Relaxed structures from a DFT study of Ni on Mo's site at the 1/2⟨111⟩ edge dislocation in Mo (Im-3m)

They can include metastable forms and reference structures, such as a clean host or a free molecule. Learned potentials proposed many of the starting structures, and made any amorphous part.

The defect in the dipole's cell (Mo608Ni), relaxed in PBEsol with the first 428 atoms held:
609
Lattice="39.4671 0 0 0.48 30.9928 -2.5555 0 0 7.6665" pbc="T T T"
Mo 0.737 15.525 -1.279
Mo 19.166 15.548 -1.276
Mo 3.352 15.666 -1.283
Mo 16.553 15.688 -1.271
Mo 5.978 15.79 -1.285
Mo 13.926 15.808 -1.269
Mo 8.623 15.868 -1.281
Mo 11.278 15.875 -1.274
Mo 19.305 20.083 -1.265
Mo 3.249 20.169 -1.292
Mo 16.651 20.191 -1.264
Mo 5.921 20.255 -1.288
Mo 8.605 20.305 -1.281
Mo 11.294 20.31 -1.274
Mo 13.979 20.27 -1.267
Mo 19.516 24.539 -1.283
Mo 3.116 24.606 -1.279
Mo 16.776 24.633 -1.279
Mo 5.853 24.684 -1.278
Mo 8.585 24.732 -1.278
Mo 11.314 24.739 -1.277
Mo 14.043 24.704 -1.277
Mo 39.632 28.833 -1.274
Mo 19.711 28.874 -1.284
Mo 2.982 28.958 -1.275
Mo 16.897 29.002 -1.282
Mo 5.782 29.067 -1.276
Mo 8.563 29.141 -1.276
Mo 14.105 29.103 -1.283
Mo 11.332 29.156 -1.281
Mo 7.921 9.15 -0.061
Mo 0.536 0.027 -0.001
Mo 17.433 0.123 -0.001
Mo 3.369 0.162 -0.002
Mo 6.193 0.287 -0.003
Mo 14.602 0.259 -0.001
Mo 8.998 0.365 -0.001
Mo 11.792 0.355 -0.001
Mo 26 4.092 0.002
Mo 28.751 4.053 -0.001
Mo 31.499 4.063 -0.003
Mo 34.255 4.121 -0.004
Mo 23.237 4.174 0.003
Mo 37.024 4.211 -0.005
Mo 0.342 4.321 -0.009
Mo 20.457 4.281 0.006
Mo 3.151 4.448 -0.015
Mo 17.654 4.41 0.012
Mo 6.005 4.602 -0.018
Mo 14.806 4.567 0.015
Mo 11.882 4.737 0
Mo 8.942 4.756 -0.001
Mo 26.061 8.509 -0.007
Mo 28.769 8.474 -0.003
Mo 31.477 8.481 0.001
Mo 34.185 8.527 0.005
Mo 23.36 8.578 -0.009
Mo 36.887 8.604 0.007
Mo 20.668 8.673 -0.008
Mo 39.581 8.703 0.005
Mo 2.783 8.817 0
Mo 17.996 8.785 -0.003
Mo 15.368 8.926 0.015
Mo 5.402 8.957 -0.021
Mo 10.372 9.237 0.008
Mo 23.472 13.054 -0.015
Mo 20.845 13.179 -0.012
Mo 39.395 13.207 0.009
Mo 2.541 13.349 0.006
Mo 18.233 13.32 -0.008
Mo 5.145 13.5 0.004
Mo 15.631 13.474 -0.004
Mo 7.76 13.626 0.002
Mo 13.021 13.609 -0.001
Mo 10.391 13.67 0
Mo 2.426 17.883 -0.013
Mo 18.353 17.864 0.012
Mo 5.066 17.995 -0.012
Mo 15.719 17.981 0.014
Mo 7.724 18.072 -0.007
Mo 10.396 18.096 0.002
Mo 13.065 18.064 0.01
Mo 2.286 22.367 -0.008
Mo 15.813 22.448 0.007
Mo 18.508 22.36 0.006
Mo 4.986 22.452 -0.007
Mo 7.693 22.509 -0.004
Mo 10.401 22.529 0.001
Mo 13.109 22.507 0.004
Mo 2.124 26.756 0.004
Mo 18.688 26.756 -0.007
Mo 4.898 26.854 0.002
Mo 7.657 26.924 0.001
Mo 10.407 26.95 0
Mo 13.156 26.926 -0.003
Mo 15.914 26.857 -0.004
Mo 24.531 30.783 -0.001
Mo 21.696 30.924 -0.001
Mo 38.594 30.931 -0.001
Mo 12.836 9.119 0.058
Mo 4.847 6.682 1.25
Mo 7.726 6.818 1.226
Mo 30.587 1.847 1.276
Mo 25.041 1.926 1.281
Mo 27.819 1.855 1.279
Mo 33.362 1.905 1.274
Mo 22.242 2.038 1.281
Mo 36.157 2.006 1.274
Mo 38.969 2.127 1.272
Mo 19.421 2.17 1.283
Mo 2.33 2.26 1.269
Mo 16.58 2.319 1.285
Mo 5.179 2.408 1.269
Mo 8.033 2.543 1.271
Mo 13.721 2.477 1.281
Mo 10.875 2.571 1.279
Mo 25.12 6.316 1.276
Mo 27.85 6.268 1.276
Mo 30.578 6.262 1.276
Mo 33.309 6.298 1.277
Mo 22.385 6.396 1.278
Mo 36.044 6.367 1.277
Mo 19.643 6.496 1.283
Mo 38.785 6.46 1.275
Mo 2.066 6.567 1.267
Mo 16.886 6.612 1.296
Mo 14.068 6.742 1.31
Mo 11.056 6.852 1.3
Mo 27.882 10.699 1.27
Mo 30.571 10.69 1.277
Mo 33.258 10.725 1.284
Mo 22.534 10.842 1.262
Mo 25.2 10.752 1.264
Mo 35.934 10.801 1.29
Mo 38.594 10.906 1.29
Mo 1.764 11.03 1.288
Mo 19.887 10.957 1.265
Mo 17.268 11.093 1.27
Mo 4.369 11.178 1.281
Mo 14.681 11.264 1.281
Mo 6.945 11.353 1.271
Mo 12.107 11.42 1.286
Mo 9.524 11.462 1.274
Mo 20.036 15.499 1.276
Mo 1.608 15.573 1.275
Mo 17.425 15.642 1.284
Mo 4.225 15.71 1.271
Mo 6.857 15.822 1.271
Mo 14.804 15.772 1.287
Mo 9.509 15.879 1.276
Mo 12.163 15.86 1.284
Mo 4.138 20.201 1.263
Mo 14.872 20.248 1.29
Mo 17.538 20.157 1.291
Mo 6.814 20.276 1.27
Mo 9.502 20.311 1.276
Mo 12.19 20.302 1.284
Mo 4.029 24.635 1.277
Mo 17.689 24.604 1.276
Mo 6.765 24.704 1.276
Mo 9.495 24.739 1.278
Mo 12.223 24.732 1.278
Mo 14.953 24.684 1.278
Mo 20.653 28.828 1.27
Mo 1.106 28.876 1.282
Mo 3.917 28.997 1.28
Mo 17.833 28.961 1.272
Mo 6.712 29.097 1.28
Mo 12.255 29.145 1.275
Mo 15.033 29.074 1.272
Mo 9.486 29.154 1.278
Mo 37.95 4.246 2.55
Mo 1.275 4.361 2.545
Mo 4.096 4.495 2.539
Mo 6.971 4.659 2.537
Mo 26.964 8.493 2.55
Mo 21.564 8.639 2.547
Mo 24.26 8.552 2.547
Mo 6.254 9.014 2.521
Mo 8.748 9.203 2.507
Mo 21.718 13.135 2.542
Mo 19.102 13.271 2.546
Mo 3.303 17.923 2.542
Mo 5.95 18.025 2.544
Mo 3.185 22.398 2.547
Mo 5.887 22.475 2.549
Mo 19.617 26.718 2.547
Mo 1.48 0.072 2.554
Mo 18.378 0.075 2.554
Mo 4.312 0.206 2.554
Mo 15.544 0.216 2.554
Mo 7.13 0.321 2.553
Mo 12.727 0.331 2.556
Mo 9.93 0.373 2.554
Mo 24.16 4.143 2.558
Mo 26.917 4.074 2.557
Mo 29.666 4.051 2.554
Mo 32.417 4.078 2.552
Mo 35.176 4.148 2.552
Mo 21.386 4.243 2.561
Mo 18.592 4.365 2.566
Mo 15.761 4.51 2.57
Mo 12.871 4.684 2.567
Mo 9.923 4.78 2.555
Mo 29.671 8.472 2.554
Mo 32.38 8.492 2.558
Mo 35.087 8.55 2.561
Mo 37.787 8.635 2.562
Mo 1.008 8.739 2.56
Mo 18.882 8.746 2.551
Mo 3.665 8.86 2.552
Mo 16.235 8.876 2.562
Mo 13.665 9.045 2.599
Mo 11.18 9.222 2.593
Mo 37.646 13.12 2.566
Mo 0.801 13.253 2.564
Mo 3.409 13.399 2.561
Mo 16.498 13.422 2.551
Mo 6.015 13.547 2.559
Mo 13.892 13.569 2.553
Mo 8.635 13.652 2.557
Mo 11.269 13.661 2.556
Mo 19.227 17.82 2.566
Mo 16.6 17.945 2.569
Mo 13.952 18.041 2.567
Mo 8.614 18.086 2.55
Mo 11.287 18.092 2.56
Mo 19.405 22.326 2.561
Mo 16.712 22.421 2.562
Mo 8.596 22.52 2.553
Mo 11.304 22.526 2.557
Mo 14.012 22.491 2.56
Mo 3.05 26.791 2.558
Mo 16.837 26.826 2.55
Mo 5.819 26.882 2.557
Mo 8.574 26.938 2.556
Mo 11.323 26.948 2.554
Mo 14.074 26.907 2.552
Mo 36.706 30.841 2.555
Mo 22.642 30.876 2.555
Mo 39.539 30.976 2.555
Mo 28.742 1.844 3.833
Mo 25.969 1.896 3.836
Mo 31.511 1.86 3.83
Mo 34.292 1.935 3.829
Mo 23.177 1.997 3.836
Mo 37.092 2.045 3.829
Mo 20.364 2.124 3.837
Mo 0.443 2.17 3.827
Mo 3.277 2.308 3.824
Mo 17.53 2.267 3.84
Mo 14.674 2.425 3.839
Mo 6.132 2.458 3.825
Mo 8.98 2.568 3.826
Mo 11.822 2.555 3.837
Mo 26.031 6.296 3.831
Mo 28.759 6.262 3.831
Mo 31.488 6.269 3.831
Mo 34.22 6.318 3.832
Mo 23.297 6.366 3.832
Mo 36.957 6.397 3.832
Mo 0.233 6.494 3.828
Mo 20.558 6.461 3.835
Mo 2.987 6.605 3.816
Mo 17.809 6.572 3.845
Mo 5.788 6.724 3.801
Mo 8.73 6.847 3.791
Mo 26.093 10.73 3.821
Mo 28.778 10.691 3.827
Mo 31.467 10.697 3.834
Mo 34.152 10.747 3.842
Mo 23.421 10.809 3.817
Mo 36.823 10.834 3.845
Mo 20.767 10.916 3.819
Mo 39.476 10.945 3.845
Mo 18.138 11.045 3.824
Mo 2.636 11.076 3.842
Mo 5.231 11.236 3.833
Mo 15.54 11.203 3.832
Mo 7.805 11.399 3.826
Mo 12.967 11.376 3.841
Mo 10.387 11.468 3.835
Mo 20.905 15.451 3.829
Mo 2.48 15.62 3.828
Mo 18.296 15.595 3.837
Mo 15.679 15.732 3.841
Mo 5.101 15.752 3.825
Mo 7.739 15.848 3.828
Mo 13.045 15.837 3.841
Mo 10.394 15.881 3.835
Mo 2.362 20.134 3.819
Mo 18.423 20.121 3.846
Mo 5.028 20.23 3.821
Mo 15.762 20.221 3.846
Mo 7.709 20.293 3.827
Mo 10.398 20.313 3.834
Mo 13.085 20.288 3.841
Mo 2.202 24.575 3.833
Mo 18.602 24.572 3.83
Mo 4.942 24.661 3.832
Mo 7.675 24.72 3.832
Mo 10.405 24.741 3.833
Mo 13.133 24.72 3.833
Mo 15.864 24.66 3.832
Mo 21.598 28.781 3.825
Mo 2.045 28.918 3.836
Mo 18.771 28.919 3.827
Mo 4.851 29.034 3.835
Mo 15.964 29.04 3.828
Mo 7.638 29.122 3.835
Mo 13.179 29.128 3.829
Mo 10.409 29.159 3.832
Mo 15.018 6.695 3.86
Mo 12.106 6.833 3.881
Mo 19.324 0.027 5.11
Mo 2.425 0.117 5.11
Mo 5.254 0.248 5.109
Mo 16.488 0.17 5.109
Mo 8.065 0.348 5.109
Mo 13.663 0.298 5.111
Mo 10.86 0.369 5.109
Mo 25.081 4.116 5.113
Mo 27.834 4.061 5.111
Mo 30.582 4.054 5.108
Mo 33.335 4.097 5.107
Mo 22.313 4.207 5.115
Mo 36.099 4.179 5.106
Mo 19.526 4.322 5.119
Mo 38.878 4.283 5.103
Mo 2.211 4.403 5.099
Mo 5.047 4.546 5.093
Mo 16.71 4.458 5.126
Mo 13.843 4.626 5.127
Mo 7.948 4.712 5.099
Mo 10.895 4.772 5.108
Mo 25.16 8.528 5.103
Mo 27.866 8.482 5.106
Mo 30.574 8.474 5.11
Mo 33.283 8.508 5.114
Mo 22.462 8.607 5.102
Mo 35.988 8.576 5.117
Mo 19.774 8.708 5.104
Mo 38.685 8.668 5.117
Mo 1.898 8.776 5.114
Mo 17.114 8.829 5.112
Mo 4.54 8.907 5.101
Mo 14.512 8.981 5.139
Mo 7.095 9.082 5.061
Mo 9.574 9.234 5.087
Mo 22.594 13.093 5.096
Mo 19.972 13.224 5.099
Mo 38.521 13.163 5.121
Mo 1.672 13.3 5.119
Mo 4.277 13.45 5.115
Mo 17.365 13.37 5.104
Mo 14.762 13.523 5.107
Mo 6.886 13.59 5.114
Mo 12.146 13.64 5.111
Mo 9.513 13.667 5.112
Mo 1.55 17.84 5.099
Mo 20.099 17.774 5.12
Mo 17.478 17.906 5.124
Mo 4.184 17.96 5.098
Mo 14.837 18.013 5.123
Mo 6.836 18.051 5.101
Mo 9.504 18.094 5.109
Mo 12.177 18.081 5.118
Mo 4.085 22.426 5.103
Mo 17.611 22.392 5.118
Mo 6.79 22.494 5.105
Mo 9.499 22.527 5.11
Mo 12.207 22.519 5.113
Mo 14.913 22.471 5.117
Mo 1.196 26.72 5.116
Mo 20.548 26.677 5.101
Mo 3.974 26.824 5.113
Mo 17.761 26.792 5.105
Mo 6.739 26.905 5.112
Mo 9.491 26.947 5.111
Mo 12.239 26.94 5.108
Mo 14.993 26.884 5.107
Mo 23.587 30.829 5.11
Mo 37.65 30.886 5.111
Mo 20.75 30.972 5.11
Mo 12.011 9.179 5.168
Mo 6.746 6.771 6.35
Mo 29.665 1.842 6.388
Mo 26.895 1.872 6.391
Mo 32.435 1.88 6.385
Mo 24.11 1.959 6.391
Mo 35.223 1.969 6.385
Mo 21.304 2.08 6.392
Mo 38.03 2.085 6.383
Mo 1.385 2.214 6.382
Mo 18.477 2.218 6.394
Mo 4.227 2.357 6.38
Mo 15.628 2.372 6.396
Mo 7.084 2.505 6.384
Mo 12.77 2.521 6.391
Mo 9.927 2.575 6.386
Mo 24.209 6.34 6.387
Mo 26.94 6.28 6.386
Mo 29.668 6.26 6.387
Mo 32.398 6.281 6.387
Mo 35.132 6.341 6.387
Mo 21.472 6.427 6.389
Mo 37.871 6.428 6.387
Mo 1.149 6.53 6.381
Mo 18.727 6.533 6.397
Mo 3.913 6.644 6.367
Mo 15.956 6.653 6.412
Mo 13.098 6.794 6.433
Mo 9.837 6.851 6.375
Mo 26.987 10.712 6.378
Mo 29.674 10.688 6.385
Mo 32.363 10.709 6.392
Mo 24.31 10.779 6.374
Mo 35.044 10.772 6.399
Mo 21.649 10.878 6.373
Mo 37.71 10.868 6.401
Mo 0.888 10.987 6.401
Mo 19.011 11 6.377
Mo 3.505 11.125 6.396
Mo 16.403 11.146 6.383
Mo 6.089 11.297 6.385
Mo 13.826 11.325 6.396
Mo 8.665 11.438 6.381
Mo 11.248 11.452 6.396
Mo 29.693 19.538 -1.279
Mo 32.256 19.622 -1.293
Mo 27.128 19.65 -1.298
Mo 24.554 19.816 -1.281
Mo 34.839 19.767 -1.276
Mo 37.435 19.928 -1.285
Mo 21.944 19.957 -1.272
Mo 0.596 20.058 -1.291
Mo 31.23 24.027 -1.292
Mo 27.899 24.176 -1.34
Mo 25.041 24.31 -1.311
Mo 22.262 24.426 -1.293
Mo 37.077 24.398 -1.26
Mo 39.838 24.509 -1.274
Mo 28.253 28.439 -1.285
Mo 31.082 28.413 -1.275
Mo 33.924 28.525 -1.272
Mo 25.396 28.582 -1.285
Mo 22.541 28.734 -1.287
Mo 36.787 28.689 -1.272
Mo 34.271 24.276 -1.231
Mo 28.951 21.79 -0.142
Mo 26.454 21.979 -0.051
Mo 28.784 12.912 -0.006
Mo 31.457 12.917 0.003
Mo 26.119 12.963 -0.013
Mo 34.121 12.976 0.01
Mo 36.768 13.079 0.012
Mo 28.805 17.342 0.001
Mo 31.441 17.352 -0.002
Mo 26.191 17.451 -0.001
Mo 34.054 17.461 -0.006
Mo 23.584 17.589 0.002
Mo 36.663 17.602 -0.005
Mo 20.975 17.731 0.008
Mo 39.271 17.75 -0.01
Mo 33.821 21.977 0.048
Mo 23.856 22.13 -0.012
Mo 36.407 22.142 0.006
Mo 21.197 22.252 0.001
Mo 39.063 22.266 -0.004
Mo 30.13 26.184 -0.008
Mo 27.186 26.331 -0.014
Mo 33.047 26.297 0.008
Mo 24.302 26.497 -0.021
Mo 35.965 26.502 0.018
Mo 21.48 26.635 -0.013
Mo 38.794 26.641 0.009
Mo 30.144 30.62 -0.001
Mo 27.35 30.67 -0.003
Mo 32.937 30.67 0.001
Mo 35.755 30.79 0
Mo 31.354 21.779 0.064
Mo 28.959 24.119 1.23
Mo 25.992 24.269 1.238
Mo 27.909 15.148 1.271
Mo 30.564 15.124 1.277
Mo 25.272 15.237 1.269
Mo 33.216 15.178 1.283
Mo 35.846 15.291 1.283
Mo 22.65 15.362 1.272
Mo 38.463 15.429 1.279
Mo 30.559 19.532 1.278
Mo 27.988 19.608 1.264
Mo 33.133 19.648 1.286
Mo 25.414 19.755 1.27
Mo 35.705 19.821 1.277
Mo 22.818 19.913 1.282
Mo 20.19 20.043 1.288
Mo 38.309 19.973 1.268
Mo 1.477 20.098 1.264
Mo 32.303 24.144 1.326
Mo 35.21 24.317 1.309
Mo 23.184 24.386 1.256
Mo 38.001 24.436 1.291
Mo 1.286 24.543 1.279
Mo 20.43 24.501 1.27
Mo 29.2 28.417 1.272
Mo 32.024 28.438 1.283
Mo 26.353 28.526 1.272
Mo 34.876 28.578 1.281
Mo 23.491 28.685 1.268
Mo 37.737 28.74 1.284
Mo 27.007 12.94 2.544
Mo 24.354 13.024 2.541
Mo 37.532 17.653 2.55
Mo 0.677 17.795 2.544
Mo 29.741 21.777 2.528
Mo 27.281 21.906 2.483
Mo 24.729 22.085 2.539
Mo 0.49 22.301 2.549
Mo 28.187 26.255 2.549
Mo 25.254 26.446 2.534
Mo 22.416 26.59 2.54
Mo 29.676 12.908 2.553
Mo 32.347 12.93 2.561
Mo 35.006 13.006 2.567
Mo 29.683 17.34 2.555
Mo 27.065 17.416 2.557
Mo 32.319 17.366 2.552
Mo 24.453 17.54 2.557
Mo 34.928 17.503 2.553
Mo 21.846 17.684 2.562
Mo 34.667 22.039 2.586
Mo 22.087 22.215 2.554
Mo 37.288 22.186 2.558
Mo 31.104 26.194 2.565
Mo 34.041 26.381 2.569
Mo 36.912 26.552 2.57
Mo 39.729 26.682 2.563
Mo 28.284 30.643 2.554
Mo 31.075 30.626 2.554
Mo 25.473 30.742 2.553
Mo 33.874 30.706 2.556
Mo 32.155 21.829 2.695
Mo 28.793 15.133 3.827
Mo 31.448 15.136 3.835
Mo 26.148 15.203 3.824
Mo 34.095 15.212 3.84
Mo 23.522 15.319 3.826
Mo 36.72 15.337 3.837
Mo 39.335 15.477 3.833
Mo 28.862 19.588 3.845
Mo 31.426 19.559 3.829
Mo 26.279 19.707 3.826
Mo 33.989 19.702 3.846
Mo 23.689 19.867 3.834
Mo 36.568 19.878 3.829
Mo 21.069 20.001 3.842
Mo 39.185 20.017 3.822
Mo 26.947 24.229 3.771
Mo 24.112 24.348 3.807
Mo 21.346 24.464 3.823
Mo 38.922 24.474 3.841
Mo 30.142 28.406 3.831
Mo 27.303 28.481 3.826
Mo 32.972 28.474 3.838
Mo 24.442 28.634 3.824
Mo 35.834 28.637 3.839
Mo 38.684 28.786 3.839
Mo 30.076 24.029 3.871
Mo 33.316 24.209 3.888
Mo 36.151 24.358 3.858
Mo 28.157 21.9 5.013
Mo 27.895 12.924 5.102
Mo 30.566 12.91 5.11
Mo 25.236 12.991 5.097
Mo 33.235 12.952 5.119
Mo 35.888 13.042 5.122
Mo 30.563 17.337 5.109
Mo 27.932 17.372 5.108
Mo 33.189 17.409 5.11
Mo 25.32 17.494 5.111
Mo 22.715 17.637 5.115
Mo 35.797 17.552 5.108
Mo 38.401 17.703 5.103
Ni 30.564 21.608 5.131
Mo 25.61 22.037 5.081
Mo 35.527 22.093 5.127
Mo 22.98 22.174 5.106
Mo 38.169 22.227 5.109
Mo 1.386 22.335 5.105
Mo 20.304 22.288 5.114
Mo 29.155 26.208 5.108
Mo 32.081 26.237 5.119
Mo 26.216 26.39 5.088
Mo 35.005 26.444 5.128
Mo 23.357 26.545 5.093
Mo 37.856 26.598 5.123
Mo 29.215 30.626 5.109
Mo 32.004 30.643 5.111
Mo 26.413 30.702 5.109
Mo 34.813 30.745 5.111
Mo 32.96 21.952 5.196
Mo 29.68 15.126 6.385
Mo 27.028 15.173 6.379
Mo 32.333 15.154 6.393
Mo 34.973 15.249 6.396
Mo 24.396 15.277 6.381
Mo 21.779 15.408 6.384
Mo 37.592 15.383 6.392
